Relaxed structures from a DFT study of an O vacancy holding one H in amorphous In-Ga oxide (In:Ga = 3:1)

They can include metastable forms and reference structures, such as a clean host or a free molecule. Learned potentials proposed many of the starting structures, and made any amorphous part.

A periodic cell (Ga18In54O108), relaxed in r2SCAN:
180
Lattice="13.2593 0 0 0 13.2593 0 0 0 13.2593" pbc="T T T"
O 1.641 7.669 0.109
In 4.966 10.316 0.11
O 9.674 12.347 0.237
In 4.399 1.298 0.317
O 2.18 2.321 0.264
O 7.058 8.949 0.252
Ga 5.452 4.521 0.406
O 0.315 0.035 0.509
In 3.549 7.013 0.575
In 8.451 10.526 0.61
O 0.295 4.681 0.789
O 11.509 6.747 0.771
Ga 2.021 4.015 0.941
O 7.297 4.038 0.89
In 11.615 11.416 0.87
O 5.452 6.249 0.981
O 10.354 9.704 1.03
Ga 1.617 11.967 0.972
O 8.856 6.699 1.12
O 10.197 4.395 1.213
O 0.247 10.643 1.338
O 3.185 13.134 1.254
O 6.054 0.5 1.52
O 11.696 2.031 1.544
O 4.838 3.072 1.452
In 6.946 7.387 1.792
O 8.676 1.107 1.897
Ga 8.551 4.965 2.056
O 4.599 10.612 2.101
In 6.934 2.331 2.201
In 10.553 8.034 2.21
In 12.059 5.114 2.27
In 12.94 0.64 2.437
O 2.624 4.621 2.565
O 3.206 7.418 2.608
O 7.818 11.016 2.673
O 11.267 12.48 2.74
In 10.182 2.469 2.873
In 5.74 12.162 2.902
O 1.31 12.435 2.941
Ga 2.812 0.305 2.994
O 0.214 6.383 3.223
O 6.283 8.694 3.194
In 8.989 12.745 3.179
O 8.461 3.524 3.283
O 7.728 6.006 3.434
Ga 2.019 6.194 3.354
In 0.324 10.457 3.423
O 2.386 1.969 3.522
O 11.955 9.056 3.488
In 4.042 3.347 3.571
O 10.699 6.406 3.553
In 4.115 9.051 3.571
O 11.626 3.737 3.766
O 6.064 2.557 4.034
O 9.179 8.737 4.039
O 4.242 13.128 4.039
Ga 7.551 9.641 4.06
O 1.986 9.501 4.211
O 9.958 1.027 4.442
O 5.062 5.001 4.369
O 7.066 12.944 4.391
O 12.68 1.06 4.462
In 12.35 6.89 4.914
Ga 11.374 12.963 4.872
In 6.993 4.391 4.961
In 9.043 6.769 4.991
In 10.838 9.938 4.968
O 4.624 10.531 5.014
O 9.709 11.734 4.952
Ga 12.532 2.853 5.06
O 12.543 11.435 5.08
O 2.321 6.054 5.168
O 4.708 7.841 5.25
O 0.994 3.304 5.353
Ga 4.172 6.153 5.447
In 5.86 1.218 5.626
Ga 2.216 1.971 5.589
O 3.99 2.449 5.638
In 3.405 12.024 5.668
O 1.913 0.21 5.916
Ga 1.559 9.093 5.947
O 7.239 9.997 5.893
O 13.042 8.572 5.983
O 8.665 3.851 6.128
In 7.9 11.969 6.144
In 9.435 1.953 6.218
O 7.377 6.325 6.226
O 12.817 5.396 6.311
O 10.644 6.968 6.333
O 11.405 2.803 6.519
In 5.1 9.309 6.658
O 1.854 10.883 6.721
O 7.711 0.697 6.804
In 1.481 4.788 6.789
O 4.98 12.934 6.767
O 11.447 13.177 6.818
O 6.242 3.085 6.893
In 0.357 12.482 6.853
O 10.35 9.804 6.963
O 3.984 5.384 7.135
O 2.826 8.536 7.175
In 11.251 4.853 7.514
O 2.276 2.852 7.59
In 4.344 3.378 7.632
In 11.681 8.34 7.761
Ga 7.028 6.787 7.959
In 10.914 11.554 8.141
In 7.816 3.671 8.178
O 5.491 7.852 8.209
O 8.696 11.72 8.183
O 9.61 1.814 8.344
In 11.722 1.594 8.395
O 4.721 10.526 8.383
O 12.985 11.219 8.417
In 3.372 6.923 8.47
Ga 4.713 12.373 8.472
O 0.34 0.652 8.582
O 9.536 4.693 8.638
O 1.613 5.78 8.613
In 8.697 9.619 8.62
O 0.274 8.578 8.661
In 1.852 9.924 8.672
O 12.285 3.542 8.922
O 8.478 7.582 8.851
In 8.089 0.572 8.988
O 6.725 5.301 9.03
O 11.569 6.566 9.05
O 3.08 12.844 9.133
In 2.168 1.536 9.292
O 10.665 9.69 9.458
O 4.228 2.525 9.58
O 6.028 13.171 9.556
O 7.198 2.419 9.842
In 0.282 6.907 9.778
O 11.174 12.958 9.799
In 9.709 6.128 10.038
O 2.967 8.515 9.975
O 4.066 5.78 10.109
In 5.043 9.032 10.102
O 7.12 9.821 10.058
In 13.188 12.255 10.269
Ga 5.505 1.576 10.576
Ga 5.83 5.72 10.598
O 1.528 10.768 10.559
O 1.599 2.925 10.766
In 12.909 3.855 10.807
In 2.818 4.515 11.039
O 6.213 7.443 11.025
In 6.73 11.661 10.963
O 8.31 13.022 10.951
O 1.333 0.238 11.206
In 3.049 12.198 11.219
O 0.871 5.539 11.26
O 4.801 10.881 11.257
In 10.106 12.135 11.414
O 12.989 8.156 11.522
In 11.188 9.205 11.456
O 4.182 0.638 11.639
In 7.919 8.404 11.627
O 8.679 5.25 11.711
O 9.879 7.504 11.685
In 7.736 3.385 11.842
O 5.795 4.365 11.831
O 9.196 10.174 11.783
O 12.53 2.127 11.938
O 11.95 11.209 11.942
O 11.357 4.83 11.97
In 1.997 9.172 11.977
O 6.388 1.726 12.321
O 9.213 2.053 12.44
Ga 0.878 1.433 12.547
O 4.063 8.622 12.608
In 0.01 6.517 12.947
In 10.969 2.907 13.049
Ga 10.035 5.927 12.975
O 2.631 11.012 13.001
O 3.286 4.947 13.08
O 6.817 11.72 13.075
In 7.926 0.46 13.194

A periodic cell (Ga18HIn54O107, charge +1), relaxed in r2SCAN:
180
Lattice="13.2593 0 0 0 13.2593 0 0 0 13.2593" pbc="T T T"
O 9.704 12.39 0.086
O 2.201 2.401 0.213
O 1.673 7.752 0.154
O 7.026 8.966 0.206
In 4.395 1.361 0.251
O 0.335 0.113 0.45
Ga 5.483 4.61 0.391
In 3.625 7.102 0.446
In 8.459 10.548 0.457
O 0.329 4.762 0.767
O 11.513 6.757 0.755
O 10.379 9.66 0.825
In 11.586 11.431 0.765
Ga 2.05 4.085 0.909
O 7.303 4.084 0.863
Ga 1.612 12.037 0.916
O 5.501 6.344 0.99
O 10.181 4.446 1.164
O 8.847 6.766 1.196
O 0.235 10.704 1.243
O 3.207 13.173 1.194
O 6.051 0.527 1.424
O 4.847 3.138 1.402
O 11.737 2.108 1.484
O 8.705 1.13 1.813
In 6.952 7.547 1.881
Ga 8.53 4.991 2.034
O 4.721 10.524 2.004
In 6.953 2.325 2.088
In 12.092 5.132 2.238
In 10.506 8.051 2.165
O 7.853 11.241 2.312
In 12.931 0.659 2.379
O 3.293 7.49 2.523
O 2.635 4.66 2.569
O 11.284 12.498 2.648
In 5.91 12.099 2.721
In 10.208 2.466 2.804
O 1.323 12.472 2.874
Ga 2.888 0.262 2.96
In 9.043 12.73 3.081
O 8.468 3.49 3.225
Ga 2.075 6.295 3.217
O 0.275 6.434 3.202
O 11.836 9.193 3.349
In 0.236 10.546 3.341
O 2.522 1.931 3.537
In 4.069 3.363 3.522
O 7.748 5.951 3.499
O 10.808 6.414 3.533
In 4.063 9.151 3.453
O 6.22 8.504 3.59
O 11.65 3.758 3.734
O 6.055 2.486 3.934
O 4.305 12.913 3.948
O 1.907 9.56 4.149
O 9.108 8.523 4.292
O 7.069 12.84 4.348
O 9.945 1.066 4.401
O 12.676 1.076 4.411
O 5.068 5.007 4.394
In 6.978 4.245 4.811
In 12.423 6.853 4.922
In 10.734 9.893 4.915
O 9.712 11.746 4.9
Ga 11.353 12.99 4.87
Ga 12.59 2.865 5.011
In 9.252 6.33 5.045
Ga 7.395 8.596 5.025
O 2.466 6.25 5.072
O 4.541 10.271 5.108
O 12.534 11.475 5.055
O 1.074 3.282 5.321
In 5.864 1.053 5.483
Ga 4.479 6.334 5.516
Ga 2.297 1.925 5.587
H 2.315 7.056 5.613
In 3.424 11.936 5.614
O 4.115 2.32 5.659
O 1.959 0.153 5.841
O 8.776 4.228 5.931
O 12.908 8.647 5.882
Ga 1.398 9.226 5.904
In 9.403 2.155 6.088
In 7.892 11.917 6.068
O 7.47 7.033 6.206
O 13.011 5.428 6.329
O 11.413 2.884 6.449
O 10.763 6.811 6.404
O 7.217 9.864 6.443
O 7.713 0.753 6.65
O 1.848 10.869 6.713
O 5.051 12.743 6.707
O 6.413 3.249 6.779
In 4.858 9.136 6.776
In 0.354 12.526 6.815
O 11.439 13.219 6.789
In 1.55 4.637 6.913
O 2.734 8.294 6.873
O 10.308 9.792 6.92
O 3.824 5.285 7.04
O 2.353 2.752 7.525
In 11.37 4.928 7.52
In 4.473 3.332 7.559
In 11.661 8.382 7.783
Ga 7.063 6.943 8.038
In 10.899 11.564 8.088
O 8.708 11.809 8.101
O 9.529 1.97 8.207
In 7.886 3.734 8.202
In 11.681 1.624 8.317
O 5.385 7.807 8.32
In 8.578 9.654 8.416
O 4.301 10.452 8.382
O 12.971 11.255 8.371
Ga 4.637 12.312 8.43
O 0.335 0.706 8.516
In 3.335 6.841 8.452
O 0.349 8.603 8.498
O 9.573 4.81 8.574
O 1.61 5.687 8.722
In 1.926 9.986 8.669
In 8.057 0.611 8.839
O 12.31 3.552 8.877
O 6.712 5.36 8.932
O 8.47 7.642 9.047
O 11.657 6.617 9.096
O 3.033 12.865 9.084
In 2.179 1.557 9.283
O 10.625 9.708 9.39
O 5.989 13.16 9.442
O 4.273 2.504 9.473
O 11.161 13.056 9.695
O 7.185 2.446 9.78
In 0.377 7.041 9.782
O 2.828 8.424 9.895
O 6.993 9.822 9.895
O 4.094 5.778 10.09
In 9.838 6.093 10.112
In 4.898 8.974 10.23
In 13.178 12.327 10.196
Ga 5.512 1.569 10.511
O 1.512 10.818 10.538
Ga 5.859 5.723 10.558
O 1.604 2.995 10.713
In 12.911 3.941 10.761
In 6.753 11.657 10.816
O 8.289 13.079 10.816
In 2.776 4.603 11.023
O 6.178 7.436 11.057
O 1.323 0.305 11.152
O 4.771 10.942 11.156
In 3.036 12.249 11.189
O 0.846 5.627 11.287
In 10.086 12.204 11.283
In 11.141 9.262 11.417
O 13.028 8.284 11.519
In 7.921 8.417 11.452
O 4.145 0.709 11.571
O 9.107 10.229 11.633
O 8.636 5.302 11.714
O 9.893 7.542 11.712
In 7.725 3.406 11.812
O 5.803 4.396 11.815
O 11.927 11.263 11.824
O 12.545 2.223 11.9
O 11.276 4.878 11.853
In 1.857 9.277 12.009
O 6.387 1.743 12.257
O 9.206 2.076 12.372
O 4.031 8.699 12.42
Ga 0.885 1.51 12.5
O 6.786 11.754 12.911
In 10.946 2.944 12.986
Ga 10.011 5.97 12.987
In 0.03 6.624 12.963
O 2.636 11.057 12.976
In 7.923 0.452 13.113
O 3.304 5.041 13.06
In 5.02 10.359 13.241

A periodic cell (Ga18HIn54O107, charge +1), relaxed in HSE06:
180
Lattice="13.2593 0 0 0 13.2593 0 0 0 13.2593" pbc="T T T"
O 1.665 7.753 0.11
O 9.702 12.389 0.067
O 2.206 2.435 0.19
O 7.025 8.978 0.207
In 4.4 1.369 0.254
Ga 5.517 4.623 0.404
O 0.35 0.139 0.452
In 3.612 7.111 0.455
In 8.453 10.562 0.463
O 0.343 4.799 0.8
O 11.508 6.771 0.756
In 11.558 11.383 0.763
Ga 2.055 4.104 0.916
O 7.309 4.085 0.884
O 10.324 9.671 0.906
Ga 1.604 12.058 0.914
O 5.492 6.356 1.002
O 10.189 4.46 1.182
O 8.841 6.765 1.203
O 3.198 13.206 1.198
O 0.216 10.737 1.256
O 6.046 0.55 1.423
O 4.851 3.153 1.391
O 11.7 2.092 1.49
O 8.698 1.128 1.817
In 6.959 7.542 1.875
Ga 8.542 4.99 2.042
O 4.747 10.532 1.987
In 6.962 2.327 2.096
In 12.092 5.147 2.244
In 10.514 8.043 2.181
O 7.843 11.285 2.296
In 12.886 0.631 2.357
O 3.27 7.518 2.518
O 2.654 4.673 2.574
O 11.263 12.483 2.621
In 5.91 12.123 2.704
In 10.21 2.472 2.826
O 1.313 12.495 2.863
Ga 2.879 0.271 2.963
In 9.055 12.738 3.072
O 8.471 3.481 3.223
Ga 2.081 6.298 3.23
O 0.28 6.419 3.234
O 11.831 9.216 3.349
In 0.229 10.562 3.339
In 4.08 9.166 3.43
In 4.092 3.38 3.515
O 7.763 5.935 3.514
O 10.821 6.42 3.546
O 2.579 1.942 3.567
O 6.237 8.507 3.571
O 11.673 3.755 3.724
O 6.058 2.489 3.937
O 4.291 12.883 3.937
O 1.898 9.592 4.143
O 9.112 8.519 4.296
O 7.058 12.834 4.349
O 9.941 1.07 4.415
O 12.654 1.075 4.379
O 5.071 4.998 4.432
In 6.984 4.24 4.821
In 12.432 6.811 4.947
In 10.72 9.902 4.897
O 9.72 11.758 4.887
Ga 11.357 12.994 4.884
Ga 12.597 2.854 5.006
In 9.252 6.338 5.044
Ga 7.396 8.603 5.025
O 12.541 11.482 5.047
O 2.477 6.266 5.077
O 4.512 10.246 5.112
O 1.076 3.254 5.35
In 5.852 1.022 5.464
Ga 4.473 6.332 5.544
Ga 2.322 1.915 5.599
H 2.32 7.058 5.632
In 3.422 11.923 5.612
O 4.143 2.288 5.697
O 1.96 0.143 5.836
O 8.787 4.218 5.913
O 12.924 8.603 5.884
Ga 1.39 9.234 5.885
In 9.402 2.165 6.094
In 7.913 11.933 6.053
O 7.477 7.044 6.203
O 11.419 2.87 6.445
O 13.006 5.394 6.354
O 10.765 6.779 6.402
O 7.278 9.889 6.42
O 7.69 0.766 6.645
In 4.773 9.063 6.748
O 1.85 10.858 6.726
O 5.024 12.739 6.701
O 6.413 3.324 6.799
In 0.368 12.523 6.825
O 11.469 13.202 6.796
In 1.543 4.614 6.941
O 2.679 8.285 6.896
O 10.347 9.796 6.902
O 3.789 5.272 7.059
O 2.361 2.746 7.533
In 11.359 4.901 7.531
In 4.475 3.326 7.561
In 11.649 8.361 7.754
Ga 7.045 6.954 8.025
In 10.922 11.552 8.092
O 8.739 11.82 8.069
O 9.545 1.935 8.191
In 7.868 3.744 8.219
In 11.69 1.608 8.307
O 5.369 7.8 8.322
In 8.57 9.675 8.374
O 4.325 10.432 8.363
O 12.99 11.264 8.383
Ga 4.638 12.293 8.423
O 0.345 0.707 8.515
In 3.315 6.827 8.477
O 0.297 8.599 8.537
O 9.564 4.791 8.574
O 1.579 5.708 8.722
In 1.883 9.953 8.67
In 8.065 0.605 8.826
O 12.277 3.533 8.897
O 6.739 5.391 8.966
O 8.462 7.669 9.001
O 11.609 6.615 9.087
O 3.056 12.865 9.106
In 2.192 1.552 9.284
O 4.295 2.459 9.447
O 10.601 9.715 9.362
O 5.999 13.144 9.433
O 11.184 13.027 9.707
O 7.204 2.439 9.771
In 0.315 7.017 9.782
O 2.852 8.436 9.886
O 7.024 9.851 9.893
O 4.082 5.739 10.089
In 9.763 6.135 10.063
In 4.912 9.013 10.175
In 13.191 12.324 10.203
Ga 5.519 1.546 10.504
O 1.524 10.808 10.534
Ga 5.844 5.754 10.566
O 1.607 3.01 10.682
In 12.893 3.918 10.769
In 6.753 11.673 10.817
O 8.309 13.061 10.788
In 2.731 4.632 11.048
O 6.177 7.476 11.035
O 1.328 0.303 11.152
O 4.784 10.932 11.166
In 3.044 12.248 11.194
O 0.806 5.616 11.281
In 10.091 12.18 11.278
In 11.14 9.244 11.353
O 12.996 8.258 11.507
In 7.914 8.452 11.455
O 4.17 0.691 11.59
O 8.672 5.276 11.695
O 9.869 7.54 11.685
O 9.133 10.212 11.657
In 7.729 3.403 11.794
O 5.839 4.438 11.833
O 11.913 11.227 11.827
O 12.554 2.23 11.927
O 11.306 4.852 11.914
In 1.889 9.285 12.004
O 6.407 1.742 12.239
O 9.204 2.094 12.387
O 4.028 8.705 12.448
Ga 0.895 1.514 12.502
O 6.8 11.762 12.899
In 10.945 2.946 13.001
Ga 10.025 5.959 12.971
In 0.018 6.626 12.959
O 2.614 11.077 12.969
In 7.944 0.464 13.108
O 3.28 5.073 13.057
In 5.065 10.33 13.235

A periodic cell (Ga18HIn54O107, charge +1), relaxed in r2SCAN:
180
Lattice="13.2593 0 0 0 13.2593 0 0 0 13.2593" pbc="T T T"
O 7.021 9.113 0.01
O 1.602 7.723 0.133
In 4.867 10.469 0.053
O 9.75 12.431 0.134
In 4.339 1.305 0.327
O 2.125 2.334 0.285
Ga 5.384 4.564 0.368
O 0.247 0.024 0.542
In 3.505 7.068 0.514
In 8.464 10.627 0.488
O 0.269 4.743 0.775
O 11.447 6.804 0.839
Ga 1.981 4.047 0.914
O 7.229 4.13 0.912
In 11.577 11.44 0.852
Ga 1.534 11.944 1.02
O 5.377 6.266 1.059
O 10.3 9.729 1.078
O 10.133 4.481 1.202
O 3.151 13.085 1.237
O 8.726 6.752 1.254
O 4.795 3.11 1.421
In 6.825 7.668 1.434
O 0.164 10.633 1.419
O 5.954 0.547 1.54
O 11.712 2.106 1.547
O 8.653 1.156 1.853
In 6.902 2.344 2.1
Ga 8.468 5.033 2.079
O 4.722 10.494 2.083
In 12.056 5.142 2.297
In 10.403 8.044 2.307
O 7.811 11.275 2.352
In 12.917 0.67 2.478
O 2.596 4.614 2.565
O 3.217 7.427 2.579
In 5.884 12.095 2.803
O 11.247 12.515 2.765
In 10.165 2.486 2.85
Ga 2.846 0.197 3.01
O 1.278 12.435 2.96
O 8.42 3.551 3.242
O 0.233 6.437 3.191
In 8.988 12.757 3.151
Ga 2.024 6.217 3.329
O 6.108 8.227 3.307
H 5.216 5.686 3.44
O 2.465 1.871 3.548
In 3.987 3.288 3.5
In 4.057 9.076 3.521
In 0.178 10.489 3.532
O 10.763 6.356 3.608
O 11.791 9.068 3.638
O 11.589 3.757 3.79
O 7.771 5.943 3.801
O 6.021 2.55 3.964
O 4.284 12.92 4.007
O 8.981 8.483 4.082
O 5.026 5.138 4.226
O 1.981 9.596 4.2
O 9.911 1.074 4.417
O 7.039 12.888 4.42
O 12.658 1.121 4.49
Ga 7.343 7.73 4.547
In 6.99 4.196 4.912
In 12.452 6.995 4.917
In 10.371 9.834 4.919
Ga 11.341 12.992 4.888
O 9.628 11.772 4.975
Ga 12.586 2.936 5.081
O 2.374 6.24 5.132
O 4.648 10.261 5.129
O 12.546 11.546 5.157
O 1.099 3.308 5.279
In 9.457 6.011 5.263
In 5.836 1.095 5.52
Ga 4.205 6.561 5.51
Ga 2.282 1.953 5.647
O 4.097 2.428 5.638
In 3.448 11.896 5.651
O 2.021 0.178 5.929
O 8.823 4.074 5.991
O 13.162 8.586 6.025
Ga 1.643 9.103 5.955
In 9.511 2.012 6.211
O 12.924 5.345 6.192
In 7.804 11.955 6.18
O 7.568 6.905 6.252
O 10.838 6.974 6.434
O 11.453 2.901 6.551
O 7.689 0.808 6.735
In 1.618 4.845 6.691
O 1.899 10.862 6.735
O 5.059 12.782 6.75
O 11.304 0.073 6.806
O 6.39 3.334 6.816
O 7.221 10.012 6.778
In 0.382 12.508 6.807
In 5.164 9.364 6.909
O 10.326 9.836 6.949
O 3.965 5.394 7.009
O 3.011 8.458 7.05
O 2.355 2.878 7.518
In 4.45 3.427 7.6
In 11.491 4.972 7.621
In 11.797 8.53 7.804
Ga 7.122 6.96 8.075
In 10.87 11.656 8.07
In 7.947 3.743 8.234
O 8.743 11.914 8.212
O 9.528 2.033 8.331
O 12.907 11.284 8.341
In 11.707 1.646 8.403
O 5.482 7.857 8.352
In 8.582 9.725 8.436
O 0.35 0.714 8.501
O 9.583 4.965 8.491
In 3.422 6.896 8.468
O 4.371 10.561 8.501
Ga 4.645 12.418 8.491
O 1.642 5.787 8.577
O 0.437 8.701 8.651
In 2.113 9.982 8.679
In 8.069 0.649 8.939
O 12.24 3.57 9.027
O 6.785 5.378 8.977
O 11.716 6.67 9.104
O 8.482 7.707 9.132
O 3.037 12.954 9.134
In 2.155 1.621 9.243
O 10.643 9.751 9.396
O 4.27 2.576 9.52
O 5.992 13.231 9.525
O 7.185 2.5 9.833
In 0.441 7.031 9.78
O 11.198 13.097 9.754
O 2.92 8.433 10.004
O 6.996 9.889 9.994
O 4.132 5.76 10.067
In 9.884 6.144 10.115
In 13.187 12.283 10.19
In 4.956 8.98 10.364
O 1.552 10.827 10.515
Ga 5.499 1.633 10.579
Ga 5.892 5.741 10.567
O 1.625 2.995 10.718
In 12.967 3.943 10.86
In 6.716 11.721 10.907
O 8.308 13.103 10.907
In 2.844 4.562 11.015
O 6.226 7.425 11.142
O 1.265 0.286 11.209
In 2.991 12.289 11.227
O 0.923 5.634 11.283
O 4.737 10.983 11.252
In 10.128 12.217 11.324
In 7.994 8.482 11.355
In 11.194 9.281 11.378
O 13.025 8.258 11.527
O 4.139 0.731 11.628
O 8.704 5.297 11.725
O 9.924 7.564 11.742
O 9.204 10.256 11.696
O 5.796 4.403 11.814
In 7.73 3.436 11.852
O 11.964 11.252 11.881
O 12.541 2.229 11.976
O 11.375 4.965 11.952
In 1.859 9.236 11.978
O 6.391 1.778 12.323
O 9.225 2.134 12.423
O 4.046 8.689 12.545
Ga 0.812 1.413 12.602
Ga 10.016 5.994 13.024
In 13.2 6.592 12.954
O 2.55 11.023 13.012
O 6.785 11.855 12.985
In 7.962 0.495 13.13
In 10.964 2.99 13.058
O 3.288 4.973 13.074

A periodic cell (Ga18HIn54O107, charge +1), relaxed in HSE06:
180
Lattice="13.2593 0 0 0 13.2593 0 0 0 13.2593" pbc="T T T"
O 7.031 9.122 0.015
O 1.593 7.71 0.088
In 4.815 10.457 0.067
O 9.772 12.422 0.114
In 4.327 1.307 0.337
O 2.125 2.35 0.275
Ga 5.405 4.572 0.364
O 0.249 0.03 0.547
In 3.486 7.072 0.526
In 8.455 10.643 0.493
O 0.289 4.774 0.816
O 11.443 6.817 0.839
Ga 1.99 4.056 0.921
O 7.229 4.124 0.921
In 11.552 11.393 0.852
O 5.371 6.282 1.026
Ga 1.522 11.952 1.025
O 10.26 9.73 1.12
O 10.143 4.491 1.21
O 3.131 13.099 1.239
O 8.716 6.746 1.255
O 4.794 3.123 1.401
In 6.828 7.661 1.411
O 0.145 10.652 1.438
O 11.671 2.075 1.55
O 5.899 0.571 1.576
O 8.635 1.14 1.849
In 6.902 2.337 2.091
Ga 8.475 5.024 2.069
O 4.731 10.491 2.088
In 12.055 5.159 2.305
In 10.402 8.037 2.315
O 7.805 11.3 2.348
In 12.867 0.631 2.461
O 2.618 4.61 2.57
O 3.193 7.436 2.58
In 5.883 12.104 2.79
O 11.22 12.494 2.757
In 10.161 2.483 2.864
Ga 2.837 0.198 3.014
O 1.268 12.448 2.954
O 8.422 3.538 3.226
O 0.237 6.418 3.231
In 8.989 12.756 3.151
Ga 2.03 6.202 3.344
O 6.111 8.211 3.277
In 4.018 3.291 3.489
H 5.23 5.678 3.468
In 4.062 9.065 3.528
In 0.167 10.487 3.54
O 2.521 1.877 3.575
O 10.771 6.364 3.62
O 11.767 9.092 3.644
O 11.606 3.748 3.771
O 7.778 5.922 3.807
O 6.032 2.54 3.963
O 4.269 12.887 4.003
O 8.967 8.468 4.082
O 5.043 5.117 4.238
O 1.964 9.597 4.201
O 9.9 1.07 4.429
O 7.027 12.865 4.426
O 12.631 1.114 4.456
Ga 7.327 7.703 4.526
In 7.005 4.177 4.907
In 12.457 6.966 4.942
In 10.335 9.819 4.913
Ga 11.341 12.982 4.896
O 9.63 11.767 4.97
Ga 12.585 2.913 5.067
O 2.388 6.193 5.141
O 4.606 10.242 5.145
O 12.574 11.564 5.15
O 1.088 3.286 5.304
In 9.45 6.022 5.26
In 5.819 1.055 5.494
Ga 4.21 6.558 5.528
Ga 2.306 1.956 5.647
O 4.131 2.405 5.661
In 3.436 11.895 5.657
O 2.018 0.182 5.93
O 8.842 4.079 5.961
O 13.17 8.559 6.03
Ga 1.639 9.115 5.956
In 9.498 2.035 6.203
O 12.925 5.343 6.238
O 7.572 6.923 6.243
In 7.823 11.971 6.18
O 10.835 6.963 6.426
O 11.455 2.883 6.54
O 7.666 0.818 6.726
In 1.618 4.836 6.704
O 1.9 10.866 6.748
O 11.348 0.046 6.811
O 6.409 3.408 6.827
O 7.205 10.058 6.805
In 0.388 12.516 6.813
O 5.027 12.78 6.755
In 5.153 9.378 6.916
O 10.34 9.835 6.938
O 3.964 5.398 7.034
O 2.98 8.471 7.081
O 2.377 2.893 7.51
In 4.468 3.429 7.59
In 11.482 4.941 7.632
In 11.784 8.511 7.779
Ga 7.105 6.976 8.057
In 10.898 11.641 8.074
In 7.935 3.753 8.245
O 8.778 11.93 8.186
O 9.535 2.01 8.304
O 5.474 7.872 8.343
In 11.714 1.627 8.384
In 8.573 9.757 8.434
O 12.932 11.305 8.355
O 0.365 0.73 8.503
O 9.576 4.952 8.48
In 3.412 6.902 8.475
O 4.378 10.562 8.522
Ga 4.647 12.419 8.499
O 1.63 5.815 8.574
O 0.395 8.705 8.673
In 2.086 9.962 8.681
In 8.08 0.646 8.929
O 12.208 3.547 9.038
O 6.812 5.412 9.001
O 11.676 6.666 9.093
O 8.464 7.739 9.101
In 2.178 1.636 9.224
O 3.055 12.971 9.161
O 10.628 9.759 9.379
O 4.308 2.523 9.472
O 6.009 13.216 9.53
O 7.212 2.497 9.824
In 0.392 7.019 9.766
O 11.22 13.076 9.76
O 2.937 8.447 10.007
O 7.011 9.925 10.009
O 4.123 5.747 10.061
In 9.809 6.196 10.058
In 13.203 12.289 10.196
In 4.962 9.02 10.338
O 1.569 10.824 10.516
Ga 5.511 1.618 10.577
Ga 5.879 5.769 10.567
O 1.64 3.024 10.672
In 12.959 3.916 10.854
In 6.718 11.744 10.935
O 8.341 13.089 10.881
In 2.795 4.62 11.027
O 6.223 7.463 11.114
O 1.268 0.278 11.226
In 2.996 12.297 11.232
O 0.882 5.627 11.262
In 11.196 9.264 11.339
O 4.748 10.988 11.288
In 10.143 12.188 11.315
In 7.984 8.516 11.368
O 13.004 8.235 11.515
O 4.164 0.72 11.649
O 8.756 5.268 11.697
O 9.906 7.561 11.711
O 9.224 10.243 11.712
In 7.742 3.437 11.832
O 5.835 4.436 11.818
O 11.963 11.219 11.878
O 12.56 2.24 12.003
O 11.431 4.942 12.022
In 1.87 9.23 11.965
O 6.426 1.776 12.306
O 9.241 2.159 12.429
Ga 0.817 1.406 12.617
O 4.03 8.686 12.563
In 13.186 6.577 12.945
Ga 10.04 5.98 13.002
O 2.537 11.024 13.016
O 6.827 11.899 12.991
In 8.018 0.512 13.099
In 10.977 2.997 13.073
O 3.267 4.994 13.067
